Relaxed surfaces of Y2WO6 (P2/c)

Miller indices refer to the conventional cell with roughly a = 7.6 Å, b = 5.3 Å, c = 11.4 Å, beta = 104.5°. A slab's termination, or an adsorbate's site, needn't be the most stable one. Unless it was free, the lattice is the bulk crystal's, which may come from another functional.

A (013) slab (96 O, 16 W and 32 Y atoms), relaxed in r2SCAN:
144
Lattice="7.6215 0 0 -2.8362 19.4315 0 0 0 27.336" pbc="T T F"
O 0.958 1.716 7.462
O 3.952 8.871 7.838
O 2.489 18.797 8.103
O 4.868 6.069 8.295
O -0.167 10 8.328
O 1.208 12.4 8.284
O -2.438 18.016 8.441
O 1.299 6.158 8.487
O -0.365 15.48 8.468
O 3.14 2.744 8.647
O 3.729 15.775 8.571
O -1.714 12.113 8.787
Y 4.841 1.457 9.033
W 4.805 7.866 9.03
W 3.536 17.594 8.963
W 1.324 1.834 9.125
Y 3.031 4.901 9.059
O -0.965 7.57 9.149
Y 1.164 8.275 9.053
Y -0.632 5.317 9.156
Y 1.603 14.567 9.183
Y 3.841 11.085 9.325
W -0.018 11.51 9.264
Y -0.363 17.46 9.337
Y -1.992 14.397 9.431
O 2.569 0.398 9.526
O 7.204 1.304 9.633
O 0.94 3.67 9.613
O 1.725 16.784 9.718
O 3.451 13.194 9.827
O 1.899 10.301 9.865
O 5.321 3.82 10.024
O 3.442 7.195 10.077
O 4.994 9.356 10.177
O -0.019 13.468 10.247
O -1.786 16.34 10.698
O 3.643 18.203 10.689
O 4.811 1.479 11.125
O -0.347 11.031 11.122
O 3.189 4.568 11.239
O 1.056 7.987 11.221
O -0.233 5.616 11.314
O 2.286 14.672 11.445
O 1.367 1.781 11.514
O 3.896 11.381 11.622
O 5.192 13.753 11.639
O 0.124 17.744 11.668
Y 6.972 0.765 11.897
W 4.885 3.51 11.859
W 3.437 13.261 11.879
Y 2.225 16.874 11.935
Y 1.152 3.899 12.035
O 5.825 7.527 12.016
Y 3.03 0.526 12.102
Y 1.737 10.105 12.099
O 6.595 3.008 12.261
Y 3.668 6.626 12.29
Y 5.551 9.875 12.356
Y -0.299 13.185 12.383
W -0.061 7.115 12.458
W -1.507 16.838 12.475
O 1.78 12.317 12.602
O -1.901 18.717 12.742
O 3.422 8.785 12.81
O 4.356 16.369 12.771
O -0.355 15.418 12.854
O 3.691 2.642 13.024
O 5.06 4.961 12.966
O 1.618 6.08 13.012
O 2.418 18.951 13.071
O 0.013 9.02 13.175
O -1.621 11.838 13.676
O 3.57 13.825 13.66
O 1.937 16.642 14.161
O 3.167 0.151 14.324
O 1.094 3.589 14.312
O -0.469 6.712 14.265
O 7.346 1.27 14.37
O 2.304 10.245 14.482
O -1.473 16.877 14.526
O 3.85 6.945 14.594
O 5.214 9.293 14.565
O 0.169 13.346 14.734
W 3.456 8.825 14.861
W 2.01 18.547 14.878
Y 2.248 12.478 14.953
Y 4.019 15.787 14.98
Y -1.719 19.036 15.046
O 5.812 3.223 15.075
Y 1.755 5.705 15.234
Y 0.212 15.558 15.237
Y 3.634 2.332 15.301
O 3.746 18.136 15.32
Y 5.435 5.466 15.439
Y -0.276 8.788 15.401
W -0.1 2.721 15.477
W -1.488 12.401 15.457
O 1.825 7.918 15.668
O 4.378 11.91 15.697
O -1.947 14.281 15.714
O 3.418 4.45 15.822
O -0.337 10.991 15.891
O 5.018 0.615 16.022
O 1.596 1.662 16.097
O 0.893 17.675 16.115
O -0.026 4.752 16.211
O 2.296 14.632 16.214
O 5.928 7.459 16.647
O 3.735 9.322 16.638
O 1.968 12.195 17.089
O 4.577 16.307 17.159
O 7.085 2.411 17.312
O -1.493 18.468 17.259
O -1.502 12.468 17.509
O 0.05 15.362 17.471
O 0.224 8.878 17.618
O 3.846 2.56 17.723
O 5.203 4.926 17.703
O 2.216 5.833 17.81
Y 3.942 11.265 17.905
Y 2.312 8.202 17.999
Y -1.892 14.578 18.011
W 1.967 14.152 18.072
Y 5.417 0.914 18.18
W 3.461 4.396 18.211
Y 0.346 11.095 18.153
O 2.914 18.092 18.187
Y 1.754 1.33 18.277
Y -0.056 4.774 18.303
Y 0.785 17.387 18.283
W 4.765 17.797 18.306
W 6.034 8.069 18.373
O 3.663 13.549 18.549
O 1.645 3.487 18.689
O 3.487 0.073 18.849
O 5.842 9.887 18.765
O 4.387 7.646 18.895
O 2.314 10.182 18.868
O 7.538 0.162 19.041
O 2.117 15.662 19.008
O 0.742 13.263 19.052
O -0.54 6.865 19.233
O -2.003 16.792 19.498
O 3.828 4.515 19.874

A (013) slab (96 O, 16 W and 32 Y atoms), relaxed in r2SCAN with the first 61 atoms held:
144
Lattice="7.6215 0 0 -2.8362 19.4315 0 0 0 26.9686" pbc="T T F"
O 3.898 1.814 11.275
O 2.374 4.85 11.297
O -0.258 18.888 11.323
O 3.167 17.706 11.386
O 5.141 8.455 11.514
O 1.402 15.053 11.537
O 0.389 7.48 11.628
O 6.666 5.123 11.695
O 3.036 11.482 11.754
W 6.258 7.01 11.934
Y 5.126 10.655 11.977
Y -0.709 13.957 12.007
W 4.84 16.698 11.953
O 1.03 1.357 12.143
Y 1.077 17.201 12.078
Y 3.102 13.714 12.175
Y 6.544 0.4 12.348
Y 4.52 3.887 12.251
O -1.03 16.244 12.283
Y 0.709 3.643 12.418
Y 2.495 6.946 12.448
W 2.782 0.902 12.473
W 1.364 10.591 12.491
O 4.585 6.119 12.672
O 0.956 12.478 12.731
O -0.389 10.12 12.797
O 6.219 2.548 12.888
O 2.48 9.146 12.912
O 1.618 19.326 13.04
O 5.248 12.751 13.129
O -2.579 18.144 13.102
O 3.723 15.787 13.151
O 2.82 2.812 13.272
O 6.461 7.564 13.696
O 1.16 5.636 13.753
O 4.801 10.389 14.176
O 2.374 0.45 14.32
O -0.258 14.488 14.346
O 1.062 16.845 14.298
O 3.167 13.306 14.409
O 5.141 4.055 14.537
O 1.402 10.653 14.56
O 6.666 0.723 14.718
O 0.389 3.08 14.651
O 3.036 7.082 14.777
W 6.258 2.61 14.957
Y 5.126 6.255 15.001
Y -0.709 9.557 15.03
W 4.84 12.298 14.976
Y 1.077 12.801 15.101
Y 3.102 9.313 15.198
O -1.807 16.388 15.166
O -1.03 11.844 15.306
Y 1.684 18.918 15.274
Y 3.708 15.431 15.371
Y -2.127 18.675 15.441
Y 2.495 2.546 15.471
W 1.364 6.191 15.514
W -0.054 15.934 15.496
O 4.585 1.718 15.695
O 0.956 8.078 15.754
O 1.051 14.705 7.682
O -1.474 16.649 7.826
O 6.56 2.741 8.037
O 4.592 19.411 8.139
O 5.421 12.568 8.155
O 3.947 6.175 8.32
O 2.588 3.77 8.427
O 2.489 9.222 8.528
O 0.445 11.719 8.516
O 1.295 19.386 8.526
O -1.039 9.512 8.66
Y 5.303 15.056 8.848
O 1.077 5.864 8.942
O 3.16 15.87 8.914
Y -0.679 18.279 8.91
W -0.078 1.589 9.035
W -1.214 11.366 9.03
O 1.751 1.29 9.116
Y 3.895 2.016 9.057
Y 2.986 18.064 9.135
Y 4.45 8.332 9.236
W 1.433 14.993 9.323
Y 6.646 4.769 9.402
W 2.818 5.267 9.378
Y 0.85 8.141 9.429
Y 2.53 11.254 9.364
O 0.973 16.914 9.729
O 4.592 10.548 9.784
O 2.447 13.464 9.812
O -0.383 14.504 9.846
O 6.201 6.904 9.919
O 4.585 4.167 10.004
O 6.326 0.851 10.22
O -2.36 17.293 10.241
O 0.138 3.081 10.295
O 2.841 7.229 10.342
O 1.106 10.091 10.759
O -1.113 11.96 10.78
O 4.801 14.816 11.171
O -0.401 5.717 15.829
O 2.472 4.752 15.996
O 5.091 13.803 16.125
O 3.773 11.418 16.222
O 1.584 14.941 16.168
O 3.459 17.66 16.156
O 5.17 8.41 16.3
O -0.077 17.975 16.351
O 1.097 1.087 16.785
O 6.54 3.087 16.754
O 4.794 5.979 17.18
O -0.156 10.104 17.252
O 1.341 12.309 17.339
O -0.478 15.695 17.445
O 2.93 9.123 17.531
O 1.323 6.23 17.631
O 2.987 2.587 17.732
O 3.788 15.667 17.73
O 2.061 18.961 17.896
Y 6.77 5.06 17.973
Y 5.111 2.009 18.061
W 4.806 7.913 18.13
Y 1.002 8.31 18.062
W 3.304 17.472 18.051
Y 3.155 4.884 18.215
O 5.786 11.857 18.304
Y 5.471 14.073 18.268
Y 3.659 11.087 18.371
W 0.014 11.55 18.39
Y 1.756 14.423 18.357
W 1.21 1.785 18.486
Y 0.012 17.947 18.452
O 6.509 7.33 18.624
O 4.858 17.95 18.714
O 1.004 3.586 18.886
O 5.105 3.942 18.94
O 3.51 13.264 18.94
O 7.167 1.355 18.98
O 1.844 16.706 19.045
O 3.56 7.042 19.121
O 4.982 9.424 19.095
O -0.068 13.385 19.149
O 2.232 0.533 19.349
O 0.907 10.605 19.594

A (21-1) slab (96 O, 16 W and 32 Y atoms), relaxed in r2SCAN:
144
Lattice="12.5547 0 0 6.262 11.5273 0 0 0 27.6049" pbc="T T F"
O 12.589 9.685 7.536
O 11.084 2.178 7.92
O 4.643 1.752 8.295
O 13.358 3.905 8.317
O 4.021 5.732 8.349
O 7.228 7.848 8.309
O 7.217 10.63 8.252
O 7.491 0.966 8.557
O 7.289 3.602 8.576
O 10.475 5.575 8.574
O 17.297 9.649 8.744
O 13.79 7.617 8.796
O 1.68 1.679 9.035
W 12.45 2.377 9.038
W 6.246 2.123 9.078
Y 3.076 3.753 9.092
Y 6.079 5.629 9.139
Y 15.94 7.688 9.134
Y 9.291 11.399 9.133
Y 12.549 5.847 9.24
Y 9.397 7.404 9.199
W 6.511 9.307 9.202
W 12.768 9.3 9.192
Y 9.659 0.142 9.448
Y 9.429 3.982 9.515
O 11.468 7.964 9.576
O 14.533 9.943 9.673
O 11.482 10.66 9.703
O 5.141 3.797 9.897
O 8.704 9.381 9.889
O 11.806 0.893 10.035
O 8.179 5.798 10.02
O 5.47 7.505 10.105
O 11.692 3.566 10.247
O 14.639 5.306 10.307
O 8.953 1.979 10.663
O 6.084 1.638 10.812
O 6.442 9.857 11.006
O 3.109 0.134 11.283
O 15.564 7.59 11.316
O 3.089 2.809 11.381
O 12.575 5.977 11.467
O 9.563 7.299 11.637
O 12.79 9.282 11.559
O 16.086 11.304 11.644
O 9.611 4.612 11.721
O 6.509 5.345 11.754
Y 11.694 11.22 11.898
W 8.298 5.898 12.048
O 13.299 2.042 12.137
Y 5.234 3.421 12.113
W 14.596 5.923 12.055
Y 8.495 9.439 12.122
Y 11.965 0.168 12.192
Y 5.155 7.216 12.255
Y 14.839 9.512 12.258
O 3.774 5.378 12.402
W 2.475 1.503 12.516
W 8.785 1.499 12.474
Y 11.818 3.971 12.505
Y 11.68 7.693 12.555
O 7.559 0.119 12.682
O 10.589 2.013 12.841
O 7.578 2.828 12.774
O 7.363 7.582 12.763
O 4.461 1.423 13.092
O 13.964 4.582 13.129
O 10.505 9.687 13.072
O 13.969 7.308 13.23
O 7.781 11.326 13.167
O 16.993 9.072 13.309
O 8.274 5.387 13.798
O 11.091 5.749 13.806
O 2.372 2.063 14.296
O 5.396 3.827 14.375
O 17.846 11.336 14.438
O 8.86 1.448 14.533
O 5.401 6.553 14.476
O 14.904 9.712 14.513
O 12.002 3.553 14.841
O 11.787 8.307 14.831
O 8.776 9.123 14.763
O 11.806 11.016 14.923
Y 7.685 3.442 15.05
Y 7.547 7.164 15.1
W 10.58 9.637 15.13
W 16.89 9.632 15.089
O 15.591 5.758 15.203
Y 4.526 1.623 15.347
Y 14.21 3.919 15.35
Y 7.4 10.967 15.413
Y 10.87 1.696 15.483
W 4.769 5.212 15.549
Y 14.131 7.714 15.492
O 6.066 9.093 15.468
W 11.067 5.238 15.557
Y 13.933 11.443 15.707
O 12.856 5.791 15.851
O 9.754 6.523 15.884
O 6.576 1.853 16.045
O 9.802 3.836 15.967
O 9.541 11.359 15.96
O 6.79 5.158 16.138
O 16.277 8.327 16.224
O 3.801 3.546 16.289
O 16.256 11.002 16.321
O 12.923 1.279 16.599
O 13.281 9.497 16.793
O 10.412 9.157 16.941
O 4.726 5.83 17.298
O 7.673 7.569 17.358
O 13.895 3.63 17.5
O 11.186 5.338 17.584
O 7.559 10.243 17.57
O 10.662 1.755 17.716
O 14.224 7.338 17.708
O 7.883 0.475 17.902
O 4.833 1.192 17.931
O 7.898 3.171 18.028
Y 9.936 7.153 18.09
Y 9.706 10.993 18.157
W 6.597 1.835 18.412
W 12.854 1.828 18.403
Y 9.968 3.731 18.406
Y 6.816 5.288 18.365
Y 3.425 3.447 18.471
Y 13.286 5.506 18.466
Y 16.289 7.382 18.513
W 13.119 9.012 18.527
Y 16.336 11.263 18.472
W 6.915 8.758 18.567
O 17.685 9.456 18.57
O 5.575 3.518 18.809
O 2.068 1.486 18.861
O 8.89 5.56 19.03
O 12.076 7.533 19.029
O 11.874 10.17 19.048
O 12.137 3.287 19.296
O 15.344 5.403 19.256
O 6.008 7.23 19.288
O 14.722 9.383 19.31
O 12.148 0.505 19.353
O 8.281 8.957 19.685
O 6.777 1.45 20.068

A (001) slab (48 O, 8 W and 16 Y atoms), relaxed in r2SCAN:
72
Lattice="7.6215 0 0 0 10.6772 0 0 0 26.3034" pbc="T T F"
O 6.154 10.583 7.604
O 2.443 2.527 7.66
Y 0.814 1.068 7.934
Y 4.34 1.344 7.867
O 6.521 2.655 7.932
O 2.702 10.546 7.88
O 5.106 8.154 8.801
O 0.409 4.541 9.106
O 0.373 9.811 9.125
W 6.126 9.567 9.206
W 6.388 3.896 9.314
O 5.353 5.351 9.257
O 4.538 2.796 9.495
Y 2.462 3.6 9.549
Y 2.519 9.157 9.496
O 4.838 0.083 9.798
O 1.206 7.341 9.844
O 1.04 1.907 9.987
Y 5.222 6.921 11.028
O 6.346 8.884 10.967
O 6.472 3.424 11.091
O 2.585 5.29 11.08
O 2.369 10.558 11.199
O 3.232 7.877 11.343
Y 5.036 1.681 11.42
O 7.306 6.062 11.543
W 1.415 6.685 11.482
O 7.159 0.748 11.643
O 2.926 2.458 11.622
W 1.287 1.309 11.787
O 1.081 8.079 12.778
O 4.844 5.528 12.854
O 4.779 0.151 12.974
O 0.891 2.683 13.026
Y 3.143 9.383 13.065
Y 6.857 9.698 13.104
Y 3.06 4.045 13.238
Y 6.968 4.36 13.199
O 1.425 5.49 13.33
O 5.312 8.022 13.277
O 1.36 0.19 13.449
O 5.122 2.741 13.525
W 4.916 6.648 14.516
O 6.665 6.087 14.66
O 3.278 7.797 14.681
O 6.519 0.723 14.761
W 4.788 1.346 14.821
Y 1.167 7.02 14.884
O 2.971 2.539 14.96
O 3.834 5.219 15.105
O 7.352 8.763 15.212
O 3.619 10.629 15.223
Y 0.982 1.583 15.275
O 7.479 3.545 15.336
O 5.163 7.245 16.316
O 4.998 2.003 16.459
O 1.366 5.421 16.505
Y 3.684 3.819 16.808
O 1.666 8.135 16.809
Y 3.741 8.938 16.754
O 0.85 0.013 17.046
W 7.437 9.235 16.989
W 0.077 4.228 17.098
O 5.831 4.472 17.179
O 5.795 9.88 17.197
O 1.097 2.816 17.502
O 3.501 5.208 18.423
Y 5.39 6.406 18.37
Y 1.863 6.683 18.436
O 7.304 7.994 18.371
O 3.76 7.865 18.643
O 0.05 5.244 18.699

A (102) slab (72 O, 12 W and 24 Y atoms), relaxed in r2SCAN with the first 42 atoms held:
108
Lattice="5.3386 0 0 0 21.1644 0 0 0 28.5565" pbc="T T F"
O 3.48 2.809 12.14
O 1.859 13.391 12.14
Y 1.268 9.363 12.297
Y 4.071 19.945 12.297
O 1.859 5.335 12.454
O 3.48 15.917 12.454
Y 3.677 6.648 12.863
Y 1.662 17.231 12.863
O 0.198 0.353 12.982
O 5.141 10.936 12.982
O 0.757 3.101 13.145
O 4.582 13.683 13.145
O 2.738 0.488 13.619
O 2.601 11.07 13.619
O 2.868 8.581 13.707
O 2.47 19.163 13.707
W 1.318 4.59 14.068
W 4.02 15.172 14.068
O 5.227 5.789 14.246
O 0.111 16.371 14.246
Y 4.367 2.036 14.278
O 0.111 8.865 14.31
Y 0.972 12.618 14.278
O 5.227 19.447 14.31
W 4.02 10.064 14.488
W 1.318 20.646 14.488
O 2.47 6.073 14.85
O 2.868 16.655 14.85
O 2.738 3.583 14.938
O 2.601 14.166 14.938
O 0.757 0.971 15.411
O 4.582 11.553 15.411
O 0.198 3.718 15.575
O 5.141 14.3 15.575
Y 1.662 8.005 15.693
Y 3.677 18.588 15.693
O 3.48 9.319 16.103
O 1.859 19.901 16.103
Y 4.071 5.291 16.259
Y 1.268 15.873 16.259
O 3.48 1.263 16.416
O 1.859 11.845 16.416
O 5.184 1.408 7.647
Y 0.989 2.876 8.496
O 2.43 19.82 8.545
O 3.073 9.43 8.567
Y 3.967 0.381 9.008
O 4.924 7.502 9.023
O 4.975 4.453 9.131
O 0.52 17.976 9.099
Y 1.73 11.093 9.261
O 0.537 13.259 9.489
O 2.737 2.106 9.617
O 2.914 15.295 9.656
O 2.366 4.527 9.854
W 3.995 8.693 9.947
O 2.984 12.706 9.881
W 1.472 19.251 9.933
O 5.314 10.065 10.192
O 0.115 20.491 10.219
O 5.257 2.234 10.317
Y 0.836 6.091 10.405
Y 4.418 16.809 10.427
W 3.874 3.646 10.502
W 1.731 14.182 10.452
O 2.633 7.648 10.799
O 2.719 18.205 10.936
O 2.616 20.81 10.919
O 2.738 10.268 10.969
O 0.744 15.586 11.167
O 4.529 5.072 11.509
O 5.127 7.834 11.601
Y 1.631 1.456 11.684
O 0.15 18.322 11.699
Y 3.723 12.071 11.814
Y 1.616 2.583 16.742
Y 3.707 13.198 16.873
O 5.189 17.497 16.858
O 0.212 6.82 16.956
O 0.81 9.582 17.048
O 4.594 20.232 17.39
O 2.601 4.386 17.588
O 2.722 15.008 17.638
O 2.62 17.613 17.621
O 2.705 7.006 17.758
W 3.607 0.472 18.105
W 1.465 11.008 18.055
Y 0.921 19.01 18.129
Y 4.503 8.563 18.151
O 0.082 12.42 18.239
O 5.224 15.327 18.337
O 0.025 4.589 18.365
W 1.344 5.961 18.609
W 3.867 16.568 18.624
O 2.355 1.948 18.675
O 2.973 10.127 18.703
O 2.601 12.548 18.939
O 2.424 20.524 18.901
O 4.802 1.395 19.067
Y 3.609 3.561 19.296
O 0.364 10.201 19.425
O 0.414 7.152 19.533
Y 1.372 14.273 19.548
O 4.818 17.843 19.458
O 2.266 5.224 19.99
O 2.909 15.999 20.012
Y 4.35 11.778 20.06
O 0.155 13.246 20.909
